Relaxed structures: P63/mmc V2AlC(0001) on Fm-3m Pd(111)

12 cells of V2AlC(0001) on 13 of Pd(111), with [01-10] along [3-41]; the film is strained by −0.4% and −0.4% in the plane and +0.2% along its normal. The learned potential PET-MAD placed the film on the substrate, for up to three pairs of terminations. DFT then relaxed up to 6 Å on each side of the interface, with the rest of the substrate held and the rest of the film rigid, and the same atoms of each slab alone.

The interface (24 Al, 24 C, 78 Pd and 48 V atoms), relaxed in r2SCAN+rVV10:
174
Lattice="-2.7557 9.5462 0 -6.8894 -7.1597 0 0 0 38.4" pbc="T T F"
Pd -6.887 -3.978 6.992
Pd -4.131 -3.978 6.992
Pd -8.265 -1.591 6.992
Pd -5.509 -1.591 6.992
Pd -2.753 -1.591 6.992
Pd -6.887 0.795 6.992
Pd -4.131 0.795 6.992
Pd -1.375 0.795 6.992
Pd -8.265 3.182 6.992
Pd -5.509 3.182 6.992
Pd -2.753 3.182 6.992
Pd -4.131 5.568 6.992
Pd -2.753 7.955 6.992
Pd -6.888 -5.572 9.247
Pd -5.511 -3.185 9.247
Pd -6.888 -0.799 9.247
Pd -4.133 -0.799 9.247
Pd -1.377 -0.799 9.247
Pd -8.266 1.588 9.247
Pd -5.511 1.588 9.247
Pd -2.755 1.588 9.247
Pd -6.888 3.975 9.247
Pd -4.133 3.974 9.247
Pd -1.377 3.975 9.247
Pd -5.511 6.361 9.247
Pd -2.755 6.361 9.247
Pd -5.511 -4.773 11.475
Pd -6.889 -2.387 11.475
Pd -4.134 -2.387 11.475
Pd -8.267 0 11.475
Pd -5.512 0 11.475
Pd -2.756 0 11.475
Pd 0 0 11.475
Pd -6.889 2.387 11.475
Pd -4.134 2.387 11.475
Pd -1.378 2.387 11.475
Pd -5.512 4.773 11.475
Pd -2.756 4.773 11.475
Pd -4.134 7.16 11.475
Pd -6.903 -3.955 13.705
Pd -4.126 -3.96 13.722
Pd -8.272 -1.561 13.704
Pd -5.514 -1.575 13.704
Pd -2.752 -1.579 13.706
Pd -6.896 0.831 13.726
Pd -4.15 0.807 13.718
Pd -1.397 0.817 13.705
Pd -8.274 3.221 13.726
Pd -5.517 3.203 13.746
Pd -2.776 3.196 13.718
Pd -4.127 5.588 13.723
Pd -2.755 7.996 13.707
Pd -5.516 -3.181 15.943
Pd -6.877 -0.763 15.94
Pd -1.416 4.022 15.934
Pd -6.95 -5.528 15.961
Pd -4.123 -0.81 15.959
Pd -1.389 -0.752 15.967
Pd -5.512 1.604 16.004
Pd -2.795 1.601 15.972
Pd -8.279 1.662 15.981
Pd -6.902 4.005 16.007
Pd -4.139 4.02 15.999
Pd -5.487 6.389 15.982
Pd -2.739 6.448 15.95
Pd -6.91 -2.397 18.138
Pd -5.624 -4.823 18.244
Pd -5.439 -0.068 18.243
Pd -8.158 0.089 18.227
Pd -1.533 2.467 18.236
Pd -2.766 4.925 18.225
Pd -4.144 -2.513 18.253
Pd -2.794 -0.027 18.296
Pd -0.057 0.054 18.289
Pd -6.857 2.396 18.301
Pd -4.179 2.452 18.293
Pd -5.545 4.771 18.301
Pd -4.098 7.219 18.287
V -4.771 -4.251 20.421
V -6.891 -2.277 20.436
V -4.135 -1.437 20.405
V -1.383 -0.705 20.394
V -6.255 0.541 20.422
V -3.455 1.283 20.423
V -0.644 2.063 20.41
V -8.268 2.506 20.427
V -5.523 3.269 20.431
V -2.77 4.009 20.42
V -4.827 6.049 20.418
V -2.126 6.837 20.403
C -5.946 -5.463 21.539
C -5.282 -2.668 21.511
C -2.541 -1.89 21.51
C -7.373 -0.692 21.508
C -4.621 0.123 21.529
C -1.83 0.899 21.506
C -1.141 3.667 21.504
C -3.233 5.633 21.525
C -2.53 8.443 21.509
C -6.675 2.098 21.571
C -3.917 2.87 21.558
C -5.969 4.867 21.562
V -6.422 -3.872 22.655
V -3.681 -3.062 22.658
V -5.755 -1.081 22.654
V -2.985 -0.296 22.654
V -0.237 0.488 22.657
V -7.837 0.884 22.658
V -5.062 1.687 22.673
V -2.281 2.473 22.656
V -7.123 3.686 22.675
V -4.365 4.467 22.67
V -1.618 5.259 22.651
V -3.687 7.255 22.654
Al -4.825 -4.279 24.821
Al -6.892 -2.29 24.821
Al -4.136 -1.495 24.821
Al -1.381 -0.699 24.821
Al -6.203 0.494 24.821
Al -3.447 1.289 24.821
Al -0.692 2.085 24.821
Al -8.27 2.483 24.821
Al -5.514 3.278 24.821
Al -2.758 4.074 24.821
Al -4.825 6.063 24.821
Al -2.069 6.858 24.821
V -6.433 -3.88 26.972
V -3.677 -3.084 26.972
V -5.744 -1.095 26.972
V -2.988 -0.3 26.972
V -0.233 0.496 26.972
V -7.811 0.893 26.972
V -5.055 1.689 26.972
V -2.299 2.484 26.972
V -7.122 3.678 26.972
V -4.366 4.473 26.972
V -1.61 5.269 26.972
V -3.677 7.258 26.972
C -5.974 -5.47 28.109
C -5.285 -2.686 28.109
C -2.529 -1.89 28.109
C -7.351 -0.697 28.109
C -4.596 0.098 28.109
C -1.84 0.894 28.109
C -6.662 2.087 28.109
C -3.907 2.883 28.109
C -1.151 3.678 28.109
C -5.974 4.872 28.109
C -3.218 5.667 28.109
C -2.529 8.451 28.109
V -4.824 -4.279 29.236
V -6.891 -2.29 29.236
V -4.135 -1.495 29.236
V -1.379 -0.699 29.236
V -6.202 0.494 29.236
V -3.446 1.29 29.236
V -0.69 2.085 29.236
V -8.269 2.483 29.236
V -5.513 3.278 29.236
V -2.757 4.074 29.236
V -4.824 6.063 29.236
V -2.068 6.858 29.236
Al -6.428 -3.879 31.444
Al -3.672 -3.083 31.444
Al -5.739 -1.095 31.444
Al -2.983 -0.299 31.444
Al -0.227 0.496 31.444
Al -7.806 0.894 31.444
Al -5.05 1.69 31.444
Al -2.294 2.485 31.444
Al -7.117 3.678 31.444
Al -4.361 4.474 31.444
Al -1.605 5.27 31.444
Al -3.672 7.258 31.444

The strained slab of P63/mmc V2AlC(0001) alone (24 Al, 24 C and 48 V atoms), relaxed in r2SCAN+rVV10:
96
Lattice="-2.7557 9.5462 0 -6.8894 -7.1597 0 0 0 24" pbc="T T F"
V -4.819 -4.281 6.499
V -6.885 -2.292 6.499
V -4.13 -1.496 6.498
V -1.374 -0.701 6.498
V -6.196 0.492 6.498
V -3.441 1.288 6.499
V -0.685 2.083 6.499
V -8.263 2.481 6.499
V -5.508 3.277 6.499
V -2.752 4.072 6.499
V -4.819 6.061 6.498
V -2.063 6.857 6.498
C -5.971 -5.473 7.551
C -5.282 -2.689 7.551
C -2.526 -1.893 7.551
C -7.349 -0.7 7.551
C -4.593 0.096 7.551
C -1.837 0.891 7.551
C -6.659 2.084 7.551
C -3.904 2.88 7.551
C -1.148 3.676 7.551
C -5.971 4.869 7.551
C -3.215 5.664 7.551
C -2.526 8.449 7.551
V -6.434 -3.881 8.704
V -3.679 -3.085 8.704
V -5.746 -1.096 8.704
V -2.99 -0.301 8.704
V -0.234 0.494 8.704
V -7.812 0.892 8.704
V -5.057 1.688 8.704
V -2.301 2.483 8.704
V -7.123 3.677 8.704
V -4.368 4.472 8.704
V -1.612 5.268 8.704
V -3.679 7.256 8.704
Al -4.82 -4.28 10.873
Al -6.887 -2.292 10.873
Al -4.131 -1.496 10.873
Al -1.376 -0.701 10.873
Al -6.198 0.493 10.873
Al -3.442 1.288 10.873
Al -0.687 2.084 10.873
Al -8.265 2.481 10.873
Al -5.509 3.277 10.873
Al -2.754 4.072 10.873
Al -4.82 6.061 10.873
Al -2.065 6.857 10.873
V -6.428 -3.881 13.024
V -3.672 -3.086 13.024
V -5.739 -1.097 13.024
V -2.984 -0.301 13.024
V -0.228 0.494 13.024
V -7.806 0.892 13.024
V -5.05 1.688 13.024
V -2.295 2.483 13.024
V -7.117 3.676 13.024
V -4.361 4.472 13.024
V -1.606 5.267 13.024
V -3.672 7.256 13.024
C -5.969 -5.471 14.161
C -5.28 -2.687 14.161
C -2.524 -1.892 14.161
C -7.347 -0.698 14.161
C -4.591 0.097 14.161
C -1.835 0.893 14.161
C -6.658 2.086 14.161
C -3.902 2.881 14.161
C -1.146 3.677 14.161
C -5.969 4.87 14.161
C -3.213 5.666 14.161
C -2.524 8.45 14.161
V -4.819 -4.28 15.288
V -6.886 -2.291 15.288
V -4.13 -1.496 15.288
V -1.374 -0.7 15.288
V -6.197 0.493 15.288
V -3.441 1.288 15.288
V -0.685 2.084 15.288
V -8.264 2.482 15.288
V -5.508 3.277 15.288
V -2.752 4.073 15.288
V -4.819 6.062 15.288
V -2.063 6.857 15.288
Al -6.423 -3.88 17.496
Al -3.667 -3.085 17.496
Al -5.734 -1.096 17.496
Al -2.978 -0.3 17.496
Al -0.222 0.495 17.496
Al -7.801 0.893 17.496
Al -5.045 1.688 17.496
Al -2.289 2.484 17.496
Al -7.112 3.677 17.496
Al -4.356 4.473 17.496
Al -1.6 5.268 17.496
Al -3.667 7.257 17.496

The interface (24 Al, 24 C, 78 Pd and 48 V atoms), relaxed in r2SCAN+rVV10:
174
Lattice="-2.7557 9.5462 0 -6.8894 -7.1597 0 0 0 38.4" pbc="T T F"
Pd -6.887 -3.978 7.082
Pd -4.131 -3.978 7.082
Pd -8.265 -1.591 7.082
Pd -5.509 -1.591 7.082
Pd -2.753 -1.591 7.082
Pd -6.887 0.795 7.082
Pd -4.131 0.795 7.082
Pd -1.375 0.795 7.082
Pd -8.265 3.182 7.082
Pd -5.509 3.182 7.082
Pd -2.753 3.182 7.082
Pd -4.131 5.568 7.082
Pd -2.753 7.955 7.082
Pd -6.888 -5.572 9.337
Pd -5.511 -3.185 9.337
Pd -6.888 -0.799 9.337
Pd -4.133 -0.799 9.337
Pd -1.377 -0.799 9.337
Pd -8.266 1.588 9.337
Pd -5.511 1.588 9.337
Pd -2.755 1.588 9.337
Pd -6.888 3.975 9.337
Pd -4.133 3.974 9.337
Pd -1.377 3.975 9.337
Pd -5.511 6.361 9.337
Pd -2.755 6.361 9.337
Pd -5.511 -4.773 11.564
Pd -6.889 -2.387 11.564
Pd -4.134 -2.387 11.564
Pd -8.267 0 11.564
Pd -5.512 0 11.564
Pd -2.756 0 11.564
Pd 0 0 11.564
Pd -6.889 2.387 11.564
Pd -4.134 2.387 11.564
Pd -1.378 2.387 11.564
Pd -5.512 4.773 11.564
Pd -2.756 4.773 11.564
Pd -4.134 7.16 11.564
Pd -4.152 -3.965 13.818
Pd -6.902 -3.936 13.81
Pd -8.28 -1.567 13.797
Pd -5.506 -1.572 13.815
Pd -2.763 -1.58 13.809
Pd -6.886 0.81 13.787
Pd -4.127 0.81 13.808
Pd -1.386 0.833 13.794
Pd -8.282 3.211 13.794
Pd -5.525 3.19 13.807
Pd -2.77 3.208 13.81
Pd -4.162 5.573 13.797
Pd -2.77 7.974 13.779
Pd -6.902 -5.483 16.044
Pd -6.894 -0.779 16.037
Pd -1.386 -0.728 16.017
Pd -8.266 1.617 15.989
Pd -2.822 6.389 16.01
Pd -5.526 -3.141 16.09
Pd -4.122 -0.762 16.088
Pd -5.497 1.595 16.058
Pd -2.761 1.648 16.081
Pd -6.907 3.99 16.068
Pd -4.173 3.991 16.083
Pd -1.424 4.037 16.077
Pd -5.552 6.388 16.07
Pd -8.361 -0.022 18.218
Pd -9.569 2.451 18.239
Pd -6.857 2.285 18.325
Pd -4.205 7.304 18.303
Pd -5.448 -4.778 18.4
Pd -6.973 -2.401 18.384
Pd -4.17 -2.336 18.422
Pd -5.565 -0.068 18.385
Pd -2.717 0.103 18.391
Pd -4.148 2.379 18.45
Pd -1.357 2.449 18.412
Pd -5.546 4.799 18.395
Pd -2.888 4.844 18.405
Al -6.705 -4.554 20.431
Al -3.883 -3.773 20.413
Al -5.858 -1.707 20.412
Al -3.202 -1.083 20.419
Al -5.273 1.162 20.42
Al -2.551 1.746 20.417
Al -7.435 3.146 20.43
Al -4.501 3.838 20.42
Al -1.653 4.584 20.427
Al -3.738 6.468 20.442
Al -0.551 -0.285 20.457
Al -7.904 0.313 20.478
V -6.175 -6.144 22.592
V -5.471 -3.356 22.585
V -2.701 -2.571 22.588
V -7.526 -1.362 22.591
V -4.776 -0.558 22.588
V -2.035 0.217 22.595
V -6.841 1.439 22.597
V -4.087 2.219 22.595
V -1.342 3.001 22.592
V -6.152 4.201 22.587
V -3.385 4.983 22.597
V -2.706 7.773 22.594
C -5.014 -4.949 23.699
C -7.077 -2.959 23.705
C -4.318 -2.162 23.695
C -1.563 -1.373 23.71
C -6.385 -0.165 23.707
C -3.634 0.623 23.717
C -0.884 1.412 23.714
C -8.457 1.816 23.713
C -5.696 2.617 23.719
C -2.939 3.402 23.723
C -5.003 5.39 23.708
C -2.246 6.188 23.714
V -6.62 -4.549 24.841
V -3.865 -3.754 24.838
V -5.928 -1.765 24.84
V -3.178 -0.975 24.842
V -0.422 -0.177 24.844
V -7.995 0.225 24.844
V -5.244 1.022 24.845
V -2.487 1.812 24.846
V -7.312 3.014 24.843
V -4.552 3.807 24.846
V -1.791 4.598 24.845
V -3.861 6.584 24.844
Al -6.155 -6.14 27
Al -5.466 -3.356 27
Al -2.711 -2.561 27
Al -7.533 -1.367 27
Al -4.777 -0.572 27
Al -2.022 0.224 27
Al -6.844 1.417 27
Al -4.089 2.213 27
Al -1.333 3.008 27
Al -6.155 4.201 27
Al -3.4 4.997 27
Al -2.711 7.781 27
V -6.614 -4.55 29.155
V -3.858 -3.755 29.155
V -5.925 -1.766 29.155
V -3.169 -0.97 29.155
V -0.413 -0.175 29.155
V -7.992 0.223 29.155
V -5.236 1.018 29.155
V -2.48 1.814 29.155
V -7.303 3.007 29.155
V -4.547 3.803 29.155
V -1.791 4.598 29.155
V -3.858 6.587 29.155
C -5.008 -4.947 30.296
C -7.075 -2.958 30.296
C -4.319 -2.163 30.296
C -1.564 -1.367 30.296
C -6.386 -0.174 30.296
C -3.63 0.622 30.296
C -0.875 1.417 30.296
C -8.453 1.815 30.296
C -5.697 2.61 30.296
C -2.941 3.406 30.296
C -5.008 5.395 30.296
C -2.252 6.19 30.296
V -6.159 -6.143 31.366
V -5.47 -3.359 31.366
V -2.714 -2.563 31.366
V -7.537 -1.37 31.366
V -4.781 -0.574 31.366
V -2.026 0.221 31.366
V -6.848 1.414 31.366
V -4.092 2.21 31.366
V -1.337 3.006 31.366
V -6.159 4.199 31.366
V -3.403 4.994 31.366
V -2.714 7.779 31.366

The strained slab of P63/mmc V2AlC(0001) alone (24 Al, 24 C and 48 V atoms), relaxed in r2SCAN+rVV10:
96
Lattice="-2.7557 9.5462 0 -6.8894 -7.1597 0 0 0 24" pbc="T T F"
Al -6.62 -4.554 6.573
Al -3.864 -3.758 6.573
Al -5.931 -1.77 6.573
Al -3.175 -0.974 6.573
Al -0.42 -0.178 6.573
Al -7.998 0.219 6.573
Al -5.242 1.015 6.573
Al -2.486 1.81 6.573
Al -7.309 3.003 6.573
Al -4.553 3.799 6.573
Al -1.797 4.594 6.573
Al -3.864 6.583 6.573
V -6.157 -6.146 8.72
V -5.468 -3.362 8.72
V -2.712 -2.566 8.72
V -7.535 -1.373 8.72
V -4.779 -0.577 8.72
V -2.023 0.218 8.72
V -6.846 1.411 8.72
V -4.09 2.207 8.72
V -1.334 3.002 8.72
V -6.157 4.196 8.72
V -3.401 4.991 8.72
V -2.712 7.776 8.72
C -5.01 -4.952 9.851
C -7.077 -2.964 9.851
C -4.321 -2.168 9.851
C -1.565 -1.373 9.851
C -6.388 -0.179 9.851
C -3.632 0.616 9.851
C -0.876 1.412 9.851
C -8.454 1.809 9.851
C -5.699 2.605 9.851
C -2.943 3.4 9.851
C -5.01 5.389 9.851
C -2.254 6.185 9.851
V -6.621 -4.554 10.978
V -3.865 -3.758 10.978
V -5.931 -1.77 10.978
V -3.176 -0.974 10.978
V -0.42 -0.179 10.978
V -7.998 0.219 10.978
V -5.243 1.015 10.978
V -2.487 1.81 10.978
V -7.309 3.003 10.978
V -4.554 3.799 10.978
V -1.798 4.594 10.978
V -3.865 6.583 10.978
Al -6.156 -6.146 13.128
Al -5.467 -3.362 13.128
Al -2.712 -2.566 13.128
Al -7.534 -1.373 13.128
Al -4.778 -0.578 13.128
Al -2.023 0.218 13.128
Al -6.845 1.411 13.128
Al -4.09 2.207 13.128
Al -1.334 3.002 13.128
Al -6.156 4.195 13.128
Al -3.401 4.991 13.128
Al -2.712 7.775 13.128
V -6.615 -4.556 15.282
V -3.859 -3.761 15.282
V -5.926 -1.772 15.282
V -3.17 -0.976 15.282
V -0.414 -0.181 15.282
V -7.993 0.217 15.282
V -5.237 1.013 15.282
V -2.481 1.808 15.282
V -7.304 3.001 15.282
V -4.548 3.797 15.282
V -1.792 4.592 15.282
V -3.859 6.581 15.282
C -5.009 -4.953 16.424
C -7.076 -2.964 16.424
C -4.32 -2.169 16.424
C -1.565 -1.373 16.424
C -6.387 -0.18 16.424
C -3.631 0.616 16.424
C -0.876 1.411 16.424
C -8.454 1.809 16.424
C -5.698 2.605 16.424
C -2.942 3.4 16.424
C -5.009 5.389 16.424
C -2.253 6.184 16.424
V -6.16 -6.149 17.494
V -5.471 -3.364 17.494
V -2.715 -2.569 17.494
V -7.538 -1.376 17.494
V -4.782 -0.58 17.494
V -2.026 0.215 17.494
V -6.849 1.409 17.494
V -4.093 2.204 17.494
V -1.338 3 17.494
V -6.16 4.193 17.494
V -3.404 4.989 17.494
V -2.715 7.773 17.494
